Relaxed point defects in Bi4SiSe7 (P-3m1)

Each is one defect in a periodic cell, named by the atoms that it adds and removes. Nearby atoms may have rearranged, and its site needn't be the most stable one. Unless it was free, the lattice is the bulk crystal's, which may come from another functional.

One interstitial Zn atom (Bi28Se49Si7Zn, charge +2), loosely relaxed in r2SCAN+rVV10:
85
Lattice="8.185 7.0884 0 10.2313 -3.5442 0 2.0463 3.5442 -22.798" pbc="T T T"
Si 13.93 3.503 -22.778
Se 8.092 4.74 -21.379
Se 12.275 4.673 -21.357
Se 4.083 4.766 -21.394
Se 10.196 8.294 -21.386
Se 10.13 1.161 -21.333
Se 16.377 4.789 -21.31
Se 14.291 8.196 -21.33
Bi 4.015 2.333 -19.479
Bi 8.266 2.287 -19.488
Bi 12.251 2.374 -19.456
Bi 18.275 5.834 -19.485
Bi 6.108 5.891 -19.465
Bi 14.298 5.998 -19.504
Bi 10.184 5.899 -19.213
Se 12.29 0.029 -17.785
Se 10.196 3.523 -17.78
Se 14.25 3.476 -17.793
Se 6.037 3.552 -17.829
Se 8.119 7.075 -17.772
Se 12.218 7.107 -17.794
Se 16.317 7.097 -17.833
Zn 4.05 4.697 -16.9
Se 6.153 1.185 -14.917
Se 10.27 1.226 -14.914
Se 12.317 4.721 -14.92
Se 16.439 4.732 -14.918
Se 8.212 4.757 -14.918
Se 10.285 8.296 -14.919
Se 14.374 1.199 -14.566
Bi 10.267 5.923 -13.367
Bi 14.367 5.901 -13.353
Bi 8.181 2.379 -13.347
Bi 18.457 5.958 -13.348
Bi 4.117 2.233 -13.2
Bi 12.181 2.45 -13.195
Bi 6.308 6.011 -13.197
Se 8.201 0.014 -11.385
Se 12.294 0.015 -11.358
Se 6.162 3.56 -11.361
Se 10.206 3.585 -11.363
Se 14.343 3.566 -11.356
Se 12.305 7.049 -11.361
Se 8.251 7.129 -11.358
Bi 2.087 1.201 -9.402
Bi 6.168 1.194 -9.441
Bi 10.237 1.186 -9.442
Bi 14.343 1.194 -9.438
Bi 12.287 4.716 -9.395
Bi 8.184 4.751 -9.394
Bi 16.386 4.751 -9.434
Se 10.244 -1.161 -7.849
Se 4.1 2.377 -7.844
Se 8.179 2.375 -7.84
Se 12.27 2.36 -7.838
Se 16.366 2.39 -7.838
Se 10.228 5.922 -7.829
Se 14.326 5.915 -7.843
Se 4.075 -0.001 -5.105
Se 8.229 -0.042 -5.128
Se 12.3 -0.02 -5.084
Se 6.119 3.539 -5.138
Se 14.344 3.532 -5.115
Se 10.273 3.567 -5.122
Se 8.241 7.098 -5.087
Bi 6.146 1.173 -3.552
Bi 14.348 1.177 -3.554
Bi 8.201 4.707 -3.557
Bi 2.073 1.166 -3.514
Bi 10.227 1.165 -3.529
Bi 12.264 4.705 -3.522
Bi 16.358 4.72 -3.534
Se 6.232 -1.17 -1.516
Se 10.172 -1.083 -1.505
Se 4.213 2.333 -1.517
Se 8.151 2.332 -1.525
Se 16.38 2.297 -1.486
Se 12.24 2.42 -1.518
Se 10.156 5.79 -1.514
Si 8.133 -0.035 -0.214
Si 6.189 3.476 -0.17
Si 10.374 3.567 -0.175
Si 8.21 6.716 -0.072
Si 4.234 0.322 -0.035
Si 14.346 3.521 -0.023

One interstitial Zn atom (Bi28Se49Si7Zn), loosely relaxed in r2SCAN+rVV10:
85
Lattice="8.185 7.0884 0 10.2313 -3.5442 0 2.0463 3.5442 -22.798" pbc="T T T"
Si 12.166 7.269 -22.767
Si 10.364 3.407 -22.741
Si 6.195 3.536 -22.735
Si 14.43 3.567 -22.656
Se 10.29 1.249 -21.311
Se 8.154 4.716 -21.327
Se 12.291 4.667 -21.312
Se 16.296 4.68 -21.307
Se 4.119 4.776 -21.307
Se 10.262 8.267 -21.304
Se 14.285 8.325 -21.314
Bi 4.08 2.361 -19.353
Bi 10.248 5.905 -19.357
Bi 14.326 5.885 -19.355
Bi 8.16 2.364 -19.326
Bi 12.283 2.381 -19.337
Bi 6.131 5.902 -19.35
Bi 18.424 5.899 -19.302
Se 10.204 3.546 -17.761
Se 8.194 7.101 -17.766
Se 12.248 7.089 -17.771
Se 16.35 7.082 -17.76
Se 12.225 -0.019 -17.748
Se 6.12 3.535 -17.745
Se 14.327 3.572 -17.742
Se 6.148 1.153 -15.058
Se 14.323 1.177 -15.068
Se 8.194 4.699 -15.073
Se 12.292 4.732 -15.069
Se 10.228 8.267 -15.06
Se 10.212 1.179 -15.04
Se 16.422 4.73 -15.05
Bi 4.08 2.34 -13.506
Bi 8.167 2.353 -13.473
Bi 12.256 2.381 -13.494
Bi 6.153 5.892 -13.512
Bi 10.222 5.899 -13.478
Bi 14.331 5.894 -13.492
Bi 18.42 5.909 -13.461
Se 10.211 3.549 -11.559
Se 8.176 7.059 -11.555
Se 12.258 7.064 -11.578
Se 8.166 -0.019 -11.542
Se 12.316 0.057 -11.51
Se 6.061 3.547 -11.501
Se 14.325 3.467 -11.508
Zn 14.324 1.172 -10.502
Bi 6.091 1.121 -9.577
Bi 2.041 1.181 -9.621
Bi 10.18 1.203 -9.587
Bi 8.151 4.728 -9.564
Bi 12.26 4.698 -9.583
Bi 16.404 4.701 -9.562
Se 10.22 5.926 -8.056
Se 10.232 -1.136 -8.011
Se 8.088 2.33 -8.005
Se 14.329 5.836 -7.994
Bi 14.311 1.178 -7.836
Se 4.044 1.886 -7.824
Se 11.84 2.571 -7.811
Se 6.547 6.138 -7.762
Se 8.255 0.028 -5.063
Se 4.134 -0.03 -5.008
Se 12.288 0.006 -5.016
Se 6.181 3.539 -5.042
Se 10.215 3.563 -5.004
Se 14.34 3.561 -5.041
Se 8.302 7.136 -5.014
Bi 6.168 1.187 -3.46
Bi 10.217 1.209 -3.464
Bi 16.405 4.726 -3.458
Bi 2.094 1.179 -3.434
Bi 14.339 1.209 -3.437
Bi 8.197 4.738 -3.417
Bi 12.29 4.724 -3.397
Se 6.155 -1.234 -1.467
Se 10.196 -1.241 -1.465
Se 4.203 2.375 -1.454
Se 8.18 2.421 -1.465
Se 12.376 2.389 -1.46
Se 16.367 2.419 -1.456
Se 10.227 5.893 -1.457
Si 14.243 3.537 -0.129
Si 10.137 -3.454 -0.03
Si 6.157 3.389 -0.049

One interstitial Zn atom (Bi28Se49Si7Zn, charge +1, atomic moments summing to 0.6 μB), relaxed in r2SCAN+rVV10:
85
Lattice="8.185 7.0884 0 10.2313 -3.5442 0 2.0463 3.5442 -22.798" pbc="T T T"
Se 4.043 4.7 -21.374
Se 8.208 4.722 -21.36
Se 16.336 4.758 -21.367
Se 10.219 1.186 -21.298
Se 12.247 4.73 -21.345
Se 10.22 8.28 -21.327
Se 14.295 8.254 -21.336
Bi 6.121 5.895 -19.659
Bi 12.26 2.325 -19.354
Bi 4.029 2.351 -19.364
Bi 8.2 2.365 -19.375
Bi 10.24 5.867 -19.35
Bi 18.366 5.932 -19.387
Bi 14.33 5.933 -19.347
Se 12.219 -0.016 -17.758
Se 10.206 3.517 -17.755
Se 14.399 3.49 -17.781
Se 6.097 3.628 -17.811
Se 8.063 7.034 -17.815
Se 12.248 7.086 -17.761
Se 16.332 7.103 -17.752
Zn 6.146 5.88 -16.364
Se 6.168 1.166 -14.941
Se 10.247 1.18 -14.919
Se 16.401 4.635 -14.873
Se 12.277 4.744 -14.936
Se 4.192 4.783 -14.866
Se 8.109 4.772 -14.881
Se 10.27 8.288 -14.938
Bi 4.121 2.337 -13.333
Bi 8.175 2.325 -13.327
Bi 12.245 2.4 -13.322
Bi 10.252 5.944 -13.341
Bi 14.309 5.904 -13.342
Bi 18.461 5.921 -13.325
Bi 6.143 5.909 -13.056
Se 8.178 0.002 -11.395
Se 12.28 -0.002 -11.402
Se 10.236 3.556 -11.389
Se 12.277 7.086 -11.421
Se 6.143 3.509 -11.342
Se 14.288 3.557 -11.348
Se 8.21 7.108 -11.336
Bi 10.224 1.176 -9.456
Bi 6.134 1.148 -9.385
Bi 2.059 1.194 -9.406
Bi 14.312 1.178 -9.397
Bi 8.186 4.711 -9.403
Bi 12.251 4.731 -9.388
Bi 16.369 4.731 -9.397
Se 10.224 -1.17 -7.838
Se 8.166 2.338 -7.844
Se 4.078 2.36 -7.82
Se 12.248 2.357 -7.84
Se 6.121 5.904 -7.833
Se 10.204 5.92 -7.82
Se 14.305 5.888 -7.804
Se 4.119 0.011 -5.054
Se 8.225 -0.001 -5.054
Se 12.318 0 -5.052
Se 6.179 3.547 -5.055
Se 10.249 3.542 -5.061
Se 14.357 3.537 -5.057
Se 8.218 7.096 -5.048
Bi 2.069 1.188 -3.468
Bi 6.155 1.19 -3.467
Bi 10.243 1.183 -3.477
Bi 14.342 1.177 -3.469
Bi 8.204 4.729 -3.475
Bi 12.293 4.732 -3.485
Bi 16.381 4.728 -3.481
Se 6.139 -1.205 -1.487
Se 10.234 -1.172 -1.475
Se 4.126 2.353 -1.483
Se 8.197 2.352 -1.483
Se 12.304 2.372 -1.478
Se 16.397 2.36 -1.47
Se 10.254 5.897 -1.479
Si 4.089 -0.034 -0.057
Si 12.25 0.018 -0.052
Si 6.146 3.545 -0.053
Si 14.278 3.582 -0.055
Si 8.254 0.026 -0.044
Si 10.247 3.552 0.001
Si 8.161 7.033 -0.022

One interstitial S atom (Bi28SSe49Si7, charge -2), loosely relaxed in r2SCAN+rVV10:
85
Lattice="8.185 7.0884 0 10.2313 -3.5442 0 2.0463 3.5442 -22.798" pbc="T T T"
Si 7.685 6.89 -22.796
Si 14.17 3.479 -22.745
Si 5.991 3.606 -22.681
Si 10.199 10.517 -22.731
Se 10.381 0.937 -21.518
Se 3.978 4.689 -21.499
Se 16.012 4.412 -21.437
Se 12.23 4.47 -21.404
Se 7.868 4.81 -21.406
Se 10.371 8.349 -21.376
Se 14.21 8.638 -21.402
Bi 18.193 5.656 -19.706
Bi 14.14 6.128 -19.617
Bi 8.391 2.357 -19.519
Bi 10.135 5.868 -19.392
Bi 12.414 2.33 -19.068
Bi 3.857 2.505 -19.149
Bi 5.949 5.714 -19.125
Se 16.268 7.065 -18.114
Se 11.612 -0.307 -17.918
Se 14.305 4.13 -17.871
Se 6.594 3.269 -17.811
Se 8.098 7.013 -17.83
Se 12.104 7.1 -17.82
Se 10.266 3.556 -17.71
S 3.977 4.68 -17.586
Se 6.192 1.206 -14.859
Se 10.326 1.216 -14.856
Se 12.342 4.73 -14.853
Se 16.45 4.735 -14.861
Se 8.244 4.766 -14.847
Se 10.324 8.311 -14.849
Se 4.198 4.765 -14.63
Bi 8.247 2.388 -13.297
Bi 10.295 5.937 -13.283
Bi 14.391 5.929 -13.297
Bi 18.477 5.941 -13.295
Bi 4.157 2.353 -13.177
Bi 12.318 2.411 -13.178
Bi 6.243 5.96 -13.163
Se 8.229 0.016 -11.34
Se 12.317 0.01 -11.3
Se 6.205 3.559 -11.304
Se 10.245 3.572 -11.309
Se 14.363 3.577 -11.294
Se 8.28 7.139 -11.276
Se 12.333 7.074 -11.295
Bi 6.189 1.193 -9.363
Bi 10.259 1.198 -9.368
Bi 14.366 1.194 -9.357
Bi 16.42 4.754 -9.359
Bi 2.107 1.195 -9.344
Bi 12.317 4.738 -9.349
Bi 8.23 4.752 -9.348
Se 10.257 -1.163 -7.779
Se 4.145 2.384 -7.769
Se 8.206 2.383 -7.78
Se 12.288 2.357 -7.78
Se 6.157 5.93 -7.776
Se 10.258 5.918 -7.764
Se 14.345 5.918 -7.777
Se 12.282 -0.061 -5.155
Se 8.181 0.021 -5.153
Se 14.312 3.514 -5.192
Se 8.239 7.028 -5.158
Se 4.103 0.002 -5.128
Se 6.159 3.533 -5.084
Se 10.243 3.53 -5.143
Bi 2.053 1.172 -3.655
Bi 16.343 4.726 -3.582
Bi 6.201 1.204 -3.521
Bi 10.246 1.208 -3.495
Bi 14.271 1.224 -3.459
Bi 8.234 4.678 -3.546
Bi 12.331 4.682 -3.502
Se 10.116 -1.165 -1.659
Se 16.307 2.391 -1.653
Se 6.203 -1.315 -1.615
Se 8.222 2.263 -1.568
Se 4.086 2.423 -1.629
Se 12.245 2.37 -1.629
Se 10.263 5.791 -1.599
Si 8.466 0.058 -0.278
Si 14.651 3.677 -0.29
Si 10.373 3.886 -0.097

One interstitial S atom (Bi28SSe49Si7), loosely relaxed in r2SCAN+rVV10:
85
Lattice="8.185 7.0884 0 10.2313 -3.5442 0 2.0463 3.5442 -22.798" pbc="T T T"
Si 9.927 3.376 -22.719
Si 14.655 3.593 -22.681
Si 6.201 3.893 -22.703
Si 12.185 6.74 -22.691
Si 8.497 6.847 -22.733
Si 16.087 7.275 -22.652
S 12.314 0.063 -21.479
Se 12.325 4.644 -21.341
Se 8.191 4.713 -21.331
Se 16.353 4.859 -21.326
Se 10.283 7.665 -21.255
Se 14.183 8.231 -21.347
Se 9.617 1.386 -21.213
Se 4.642 5.115 -21.176
Bi 4.059 2.469 -19.356
Bi 14.29 5.914 -19.428
Bi 18.496 5.883 -19.421
Bi 12.158 2.325 -19.349
Bi 8.035 2.307 -19.093
Bi 10.314 5.842 -19.124
Bi 6.142 6.064 -19.021
Se 12.234 0.016 -17.768
Se 16.401 6.942 -17.778
Se 12.332 7.223 -17.765
Se 14.125 3.575 -17.747
Se 10.192 3.305 -17.627
Se 5.859 3.672 -17.619
Se 8.447 7.281 -17.643
Se 6.176 1.205 -14.901
Se 10.255 1.165 -14.874
Se 14.318 1.215 -14.868
Se 8.204 4.742 -14.905
Se 12.285 4.742 -14.899
Se 16.4 4.722 -14.906
Se 10.292 8.303 -14.87
Bi 4.113 2.387 -13.291
Bi 8.197 2.373 -13.312
Bi 12.277 2.379 -13.293
Bi 6.145 5.924 -13.307
Bi 10.242 5.928 -13.314
Bi 14.336 5.921 -13.331
Bi 18.43 5.913 -13.298
Se 8.184 0.003 -11.378
Se 12.28 0.005 -11.365
Se 6.159 3.561 -11.355
Se 10.221 3.567 -11.354
Se 14.33 3.564 -11.368
Se 8.187 7.089 -11.353
Se 12.285 7.095 -11.378
Bi 2.045 1.184 -9.42
Bi 6.14 1.188 -9.428
Bi 10.226 1.188 -9.43
Bi 14.326 1.189 -9.426
Bi 8.183 4.734 -9.41
Bi 12.276 4.735 -9.425
Bi 16.368 4.733 -9.416
Se 10.224 -1.17 -7.832
Se 4.082 2.369 -7.844
Se 8.166 2.362 -7.833
Se 12.255 2.365 -7.85
Se 16.34 2.376 -7.826
Se 10.223 5.912 -7.827
Se 14.309 5.916 -7.839
Se 4.131 -0.046 -5.112
Se 8.232 0.002 -5.092
Se 12.364 0.008 -5.096
Se 6.136 3.542 -5.106
Se 10.262 3.484 -5.074
Se 14.29 3.538 -5.097
Se 8.205 7.072 -5.097
Bi 2.09 1.127 -3.524
Bi 6.15 1.142 -3.52
Bi 10.305 1.193 -3.514
Bi 14.305 1.171 -3.533
Bi 8.143 4.703 -3.512
Bi 12.306 4.652 -3.527
Bi 16.389 4.74 -3.525
Se 8.2 2.302 -1.551
Se 12.268 2.352 -1.603
Se 10.23 -1.399 -1.51
Se 6.14 -1.142 -1.547
Se 4.116 2.346 -1.539
Se 16.55 2.436 -1.458
Se 10.085 5.988 -1.488
Si 8.206 7.072 -0.716

One interstitial S atom (Bi28SSe49Si7, charge +2), loosely relaxed in r2SCAN+rVV10:
85
Lattice="8.185 7.0884 0 10.2313 -3.5442 0 2.0463 3.5442 -22.798" pbc="T T T"
Si 12.277 7.012 -22.579
Si 16.142 7.424 -22.508
Si 14.541 4.321 -22.318
Se 14.623 2.122 -21.84
Se 8.105 4.713 -21.356
S 2.29 3.606 -21.32
Se 12.5 4.838 -21.292
Se 10.285 7.634 -21.298
Se 9.702 1.369 -21.207
Se 16.385 5.107 -21.179
Se 14.148 8.301 -21.238
Bi 12.255 2.393 -19.284
Bi 6.093 6.089 -19.337
Bi 18.53 6.096 -19.259
Bi 4.024 2.384 -19.153
Bi 8.093 2.428 -19.096
Bi 14.33 6.061 -19.131
Bi 10.193 5.896 -19.046
Se 14.256 3.57 -17.727
Se 5.905 3.744 -17.701
Se 8.162 7.215 -17.717
Se 12.252 0.111 -17.607
Se 10.259 3.384 -17.601
Se 16.456 7.118 -17.61
Se 12.21 7.156 -17.562
Se 10.25 1.135 -14.868
Se 6.158 1.158 -14.919
Se 14.319 1.154 -14.883
Se 8.201 4.685 -14.917
Se 12.29 4.674 -14.912
Se 16.388 4.678 -14.918
Se 10.241 8.242 -14.901
Bi 4.094 2.327 -13.316
Bi 8.184 2.329 -13.318
Bi 12.279 2.327 -13.291
Bi 6.139 5.87 -13.324
Bi 10.236 5.869 -13.331
Bi 14.327 5.87 -13.338
Bi 18.412 5.864 -13.305
Se 12.275 -0.051 -11.38
Se 8.172 -0.047 -11.388
Se 6.131 3.502 -11.379
Se 10.216 3.514 -11.374
Se 14.328 3.512 -11.381
Se 8.183 7.03 -11.38
Se 12.28 7.036 -11.397
Bi 2.043 1.124 -9.451
Bi 10.222 1.128 -9.451
Bi 6.129 1.133 -9.446
Bi 14.316 1.137 -9.436
Bi 8.171 4.675 -9.428
Bi 12.269 4.68 -9.439
Bi 16.367 4.677 -9.439
Se 10.235 -1.234 -7.866
Se 4.074 2.308 -7.853
Se 8.161 2.301 -7.851
Se 12.241 2.313 -7.864
Se 10.203 5.851 -7.851
Se 14.311 5.861 -7.854
Se 6.104 5.867 -7.844
Se 6.182 3.508 -5.166
Se 14.27 3.501 -5.155
Se 4.074 -0.154 -5.142
Se 8.352 -0.114 -5.148
Se 12.376 -0.055 -5.146
Se 10.232 3.451 -5.089
Se 8.187 7.033 -5.089
Bi 14.367 1.119 -3.657
Bi 12.288 4.659 -3.656
Bi 6.187 1.142 -3.561
Bi 10.267 1.081 -3.612
Bi 2.082 1.109 -3.517
Bi 8.153 4.693 -3.481
Bi 16.42 4.678 -3.506
Se 4.293 2.272 -1.743
Se 8.168 2.231 -1.58
Se 10.132 -1.414 -1.479
Se 6.096 -1.107 -1.49
Se 10.082 5.993 -1.47
Se 12.345 1.988 -1.422
Se 16.583 2.416 -1.335
Si 8.225 7.071 -0.601
Si 4.11 0.49 -0.084
Si 7.82 -0.146 -0.043
Si 6.5 3.257 -0.03

One interstitial S atom (Bi28SSe49Si7, charge -1, atomic moments summing to 0.6 μB), loosely relaxed in r2SCAN+rVV10:
85
Lattice="8.185 7.0884 0 10.2313 -3.5442 0 2.0463 3.5442 -22.798" pbc="T T T"
Si 14.124 3.435 -22.751
Si 7.672 6.893 -22.781
Si 5.967 3.603 -22.673
Si 10.176 10.486 -22.729
Se 10.392 0.935 -21.516
Se 15.976 4.384 -21.504
Se 3.97 4.708 -21.507
Se 12.265 4.417 -21.443
Se 7.85 4.814 -21.424
Se 10.359 8.388 -21.399
Se 14.198 8.654 -21.399
Bi 18.157 5.65 -19.725
Bi 14.13 6.129 -19.611
Bi 8.376 2.362 -19.544
Bi 10.115 5.865 -19.339
Bi 3.834 2.49 -19.156
Bi 12.413 2.329 -19.066
Bi 5.932 5.686 -19.133
Se 16.257 7.075 -18.126
Se 11.584 -0.326 -17.95
Se 14.308 4.126 -17.878
Se 6.584 3.259 -17.825
Se 8.093 7.001 -17.837
Se 12.113 7.097 -17.809
Se 10.255 3.566 -17.713
S 3.953 4.661 -17.583
Se 6.194 1.205 -14.865
Se 10.328 1.221 -14.863
Se 12.343 4.731 -14.857
Se 16.452 4.738 -14.867
Se 8.241 4.77 -14.851
Se 10.326 8.314 -14.857
Se 4.202 4.77 -14.629
Bi 8.246 2.391 -13.298
Bi 10.294 5.937 -13.286
Bi 14.392 5.931 -13.296
Bi 18.478 5.943 -13.299
Bi 4.157 2.355 -13.179
Bi 12.318 2.411 -13.179
Bi 6.245 5.963 -13.16
Se 8.233 0.016 -11.344
Se 12.323 0.011 -11.299
Se 6.208 3.562 -11.305
Se 10.249 3.578 -11.312
Se 14.369 3.578 -11.288
Se 8.281 7.148 -11.279
Se 12.334 7.076 -11.299
Bi 6.191 1.192 -9.37
Bi 10.26 1.198 -9.374
Bi 14.368 1.192 -9.354
Bi 12.318 4.74 -9.353
Bi 8.233 4.754 -9.356
Bi 16.423 4.755 -9.359
Bi 2.108 1.194 -9.346
Se 10.264 -1.155 -7.779
Se 4.15 2.377 -7.771
Se 8.21 2.388 -7.788
Se 12.291 2.358 -7.783
Se 6.164 5.932 -7.777
Se 10.261 5.919 -7.768
Se 14.346 5.921 -7.783
Se 14.321 3.53 -5.187
Se 12.328 -0.061 -5.118
Se 4.109 -0.027 -5.071
Se 8.182 0.037 -5.142
Se 6.162 3.529 -5.084
Se 10.261 3.549 -5.133
Se 8.26 7.053 -5.141
Bi 2.054 1.168 -3.624
Bi 8.24 4.677 -3.561
Bi 16.341 4.727 -3.609
Bi 6.217 1.206 -3.515
Bi 10.255 1.222 -3.49
Bi 14.297 1.224 -3.466
Bi 12.334 4.678 -3.479
Se 6.222 -1.299 -1.604
Se 10.142 -1.124 -1.627
Se 8.24 2.279 -1.566
Se 12.245 2.301 -1.587
Se 16.354 2.439 -1.62
Se 4.085 2.45 -1.608
Se 10.258 5.77 -1.59
Si 8.448 0.068 -0.282
Si 14.672 3.697 -0.289
Si 10.367 3.856 -0.106

One interstitial S atom (Bi28SSe49Si7, charge +1, atomic moments summing to 0.7 μB), loosely relaxed in r2SCAN+rVV10:
85
Lattice="8.185 7.0884 0 10.2313 -3.5442 0 2.0463 3.5442 -22.798" pbc="T T T"
Si 9.84 3.337 -22.762
Si 6.139 3.962 -22.75
Si 8.503 6.848 -22.783
Si 14.518 3.722 -22.677
Si 12.226 6.8 -22.672
Si 16.054 7.187 -22.586
S 2.318 3.592 -21.526
Se 8.132 4.708 -21.375
Se 16.291 4.918 -21.369
Se 9.7 1.306 -21.274
Se 12.382 4.692 -21.329
Se 14.191 8.192 -21.306
Se 4.609 5.228 -21.174
Se 10.241 7.702 -21.243
Bi 14.293 5.889 -19.369
Bi 18.465 5.867 -19.357
Bi 12.172 2.31 -19.35
Bi 4.08 2.393 -19.261
Bi 8.084 2.284 -19.172
Bi 10.269 5.843 -19.124
Bi 6.133 5.978 -18.917
Se 12.227 0 -17.756
Se 16.415 6.983 -17.75
Se 10.211 3.305 -17.656
Se 14.131 3.535 -17.698
Se 12.289 7.159 -17.712
Se 5.923 3.57 -17.567
Se 8.393 7.258 -17.594
Se 6.167 1.189 -14.895
Se 10.254 1.164 -14.874
Se 14.317 1.2 -14.866
Se 8.205 4.733 -14.909
Se 12.281 4.733 -14.896
Se 16.393 4.72 -14.906
Se 10.283 8.299 -14.868
Bi 4.11 2.378 -13.283
Bi 8.195 2.366 -13.309
Bi 12.273 2.372 -13.288
Bi 6.143 5.917 -13.306
Bi 10.238 5.919 -13.308
Bi 14.33 5.912 -13.321
Bi 18.422 5.909 -13.293
Se 8.179 0.001 -11.375
Se 12.275 -0.002 -11.364
Se 6.156 3.556 -11.357
Se 10.22 3.56 -11.357
Se 14.329 3.555 -11.367
Se 8.182 7.083 -11.357
Se 12.281 7.09 -11.373
Bi 2.037 1.179 -9.421
Bi 6.134 1.183 -9.427
Bi 10.223 1.181 -9.43
Bi 14.323 1.182 -9.429
Bi 8.179 4.728 -9.411
Bi 12.271 4.729 -9.428
Bi 16.366 4.727 -9.418
Se 12.255 2.364 -7.852
Se 10.221 -1.171 -7.832
Se 4.073 2.363 -7.843
Se 8.161 2.36 -7.833
Se 16.339 2.369 -7.828
Se 10.22 5.907 -7.827
Se 14.308 5.911 -7.84
Se 4.155 -0.028 -5.136
Se 8.246 0.024 -5.085
Se 12.364 0.05 -5.111
Se 6.122 3.543 -5.107
Se 10.262 3.498 -5.101
Se 14.318 3.546 -5.121
Se 8.198 7.092 -5.112
Bi 2.106 1.145 -3.567
Bi 14.31 1.2 -3.554
Bi 12.3 4.679 -3.594
Bi 6.141 1.166 -3.486
Bi 10.296 1.201 -3.542
Bi 8.147 4.714 -3.539
Bi 16.405 4.755 -3.53
Se 12.278 2.409 -1.569
Se 10.126 5.99 -1.561
Se 10.249 -1.374 -1.513
Se 6.129 -1.141 -1.523
Se 4.114 2.345 -1.547
Se 8.198 2.335 -1.547
Se 16.586 2.457 -1.433
Si 8.266 7.086 -0.775

One interstitial P atom (Bi28PSe49Si7, charge -3), loosely relaxed in r2SCAN+rVV10:
85
Lattice="8.185 7.0884 0 10.2313 -3.5442 0 2.0463 3.5442 -22.798" pbc="T T T"
Si 8.141 6.926 -22.727
Se 16.283 4.494 -21.583
Se 3.938 4.744 -21.576
Se 10.344 1.167 -21.536
Se 12.118 4.626 -21.477
Se 8.199 4.716 -21.499
Se 9.977 7.981 -21.505
Se 14.088 8.564 -21.329
Bi 14.239 5.964 -19.658
Bi 8.236 2.272 -19.624
Bi 18.265 5.68 -19.513
Bi 10.17 5.723 -19.443
Bi 5.905 5.831 -19.419
Bi 11.929 9.385 -19.445
Se 16.24 7.068 -18.055
Se 8.052 6.936 -17.952
Se 12.28 7.061 -17.93
Se 10.172 3.323 -17.822
P 4.914 3.984 -17.779
Se 14.686 4.015 -17.8
Bi 12.634 1.989 -17.744
Se 11.825 -0.732 -17.597
Se 7.141 3.515 -17.416
Se 6.166 1.293 -14.873
Se 10.263 1.292 -14.854
Se 14.318 1.352 -14.804
Se 12.288 4.83 -14.848
Se 16.433 4.832 -14.848
Se 10.301 8.35 -14.786
Se 8.282 4.894 -14.746
Bi 8.196 2.467 -13.267
Bi 14.344 6.023 -13.306
Bi 10.245 -1.072 -13.248
Bi 4.141 2.481 -13.224
Bi 12.277 2.491 -13.227
Bi 6.171 6.02 -13.206
Bi 10.303 6.048 -13.168
Se 8.188 0.091 -11.332
Se 12.293 0.094 -11.302
Se 10.202 3.619 -11.274
Se 6.161 3.656 -11.274
Se 14.308 3.65 -11.307
Se 8.219 7.2 -11.268
Se 12.35 7.218 -11.267
Bi 10.235 1.283 -9.362
Bi 14.33 1.278 -9.368
Bi 12.274 4.835 -9.366
Bi 16.371 4.82 -9.367
Bi 2.056 1.267 -9.343
Bi 6.151 1.286 -9.34
Bi 8.188 4.824 -9.337
Se 10.206 -1.109 -7.78
Se 4.098 2.462 -7.774
Se 8.209 2.46 -7.754
Se 12.25 2.456 -7.789
Se 16.336 2.463 -7.777
Se 10.227 5.997 -7.755
Se 14.303 5.985 -7.779
Se 8.151 -0.001 -5.194
Se 12.277 0 -5.192
Se 14.241 3.525 -5.165
Se 8.144 6.981 -5.193
Se 4.112 -0.022 -5.142
Se 6.139 3.524 -5.108
Se 10.231 3.556 -5.112
Bi 2.015 1.142 -3.568
Bi 6.134 1.112 -3.62
Bi 10.269 1.194 -3.573
Bi 16.328 4.685 -3.617
Bi 14.236 1.183 -3.51
Bi 8.152 4.712 -3.545
Bi 12.278 4.687 -3.424
Se 10.17 -1.27 -1.689
Se 3.966 2.334 -1.721
Se 12.186 2.318 -1.659
Se 6.186 -1.273 -1.607
Se 8.226 2.26 -1.62
Se 16.302 2.429 -1.638
Se 10.182 5.941 -1.634
Si 10.232 -3.287 -0.234
Si 12.496 -0.168 -0.229
Si 14.704 3.717 -0.206
Si 8.123 0.019 -0.069
Si 10.002 3.128 -0.057
Si 3.676 -0.097 -0.025
